Relaxed point defects in Zr2Re7N14 (C2221)

Each is one defect in a periodic cell, named by the atoms that it adds and removes. Nearby atoms may have rearranged, and its site needn't be the most stable one. Unless it was free, the lattice is the bulk crystal's, which may come from another functional.

One N vacancy (N55Re28Zr8, net moment 0.8 μB), relaxed in r2SCAN:
91
Lattice="0 9.8099 0 -9.8916 12.2623 0 0 0 10.9394" pbc="T T T"
Zr -9.823 12.295 0.019
Zr -4.354 12.289 0.021
Zr -9.854 17.16 -0.001
N -2.834 6.557 1.444
N -8.49 16.309 1.437
N -5.66 16.293 1.445
N -1.404 4.08 1.479
N -4.221 8.943 1.482
N -7.05 8.964 1.513
N -1.389 8.986 1.486
N -5.659 11.425 1.456
N -8.473 11.471 1.474
N -2.848 11.462 1.457
N -9.887 13.887 1.467
N -4.231 13.861 1.494
N -9.878 18.773 1.459
Re -0.005 3.234 2.724
Re -4.214 5.696 2.694
Re -1.437 5.725 2.701
Re -5.662 8.14 2.73
Re -7.066 10.604 2.682
Re -4.224 10.601 2.703
Re -1.444 10.632 2.714
Re -7.088 15.504 2.679
Re -8.443 17.971 2.719
Re -9.876 20.404 2.722
Re -2.805 8.151 2.756
Re -5.628 13.049 2.77
Re -8.485 13.104 2.776
Re -2.81 13.062 2.77
N -2.824 6.524 3.917
N -2.84 11.418 3.929
N -0.044 1.644 3.999
N -1.397 4.093 3.98
N -7.044 8.987 3.978
N -4.235 8.964 3.977
N -1.389 8.985 3.98
N -8.466 11.398 3.971
N -5.663 11.373 3.961
N -7.049 13.899 3.972
N -4.202 13.898 4.004
N -8.501 16.341 3.965
N -5.636 16.31 3.95
N -9.887 18.771 3.961
Zr -0.019 4.905 5.445
Zr -5.576 9.8 5.445
Zr -9.879 12.271 5.421
Zr -5.605 14.709 5.392
N -0.005 3.302 6.939
N -4.251 5.734 6.932
N -1.397 5.731 6.931
N -0.006 8.211 6.942
N -7.047 10.609 6.922
N -4.241 10.641 6.927
N -1.388 10.625 6.929
N -8.485 13.092 6.949
N -7.048 15.522 6.922
N -5.662 8.213 6.966
N -2.835 8.197 6.99
N -5.66 13.125 6.957
N -2.833 13.1 6.983
N -8.488 17.999 6.955
Re -2.819 6.561 8.149
Re -2.813 11.466 8.146
Re -0.002 1.668 8.185
Re -1.444 4.09 8.199
Re -0.004 6.578 8.192
Re -7.077 9.015 8.231
Re -4.224 9.012 8.213
Re -1.439 8.996 8.203
Re -8.45 11.447 8.175
Re -5.666 11.464 8.167
Re -7.075 13.922 8.219
Re -4.225 13.915 8.206
Re -8.451 16.353 8.176
Re -5.668 16.365 8.172
N -1.405 5.732 9.425
N -4.229 5.76 9.419
N -1.399 10.637 9.425
N -7.055 10.651 9.392
N -4.227 10.679 9.416
N -8.49 13.091 9.442
N -5.656 13.1 9.445
N -9.889 15.562 9.432
N -7.058 15.551 9.39
N -8.498 17.992 9.447
N -9.885 20.478 9.439
N -5.651 8.191 9.453
N -2.844 8.158 9.458
N -2.847 13.06 9.451
Zr -4.324 7.35 10.935
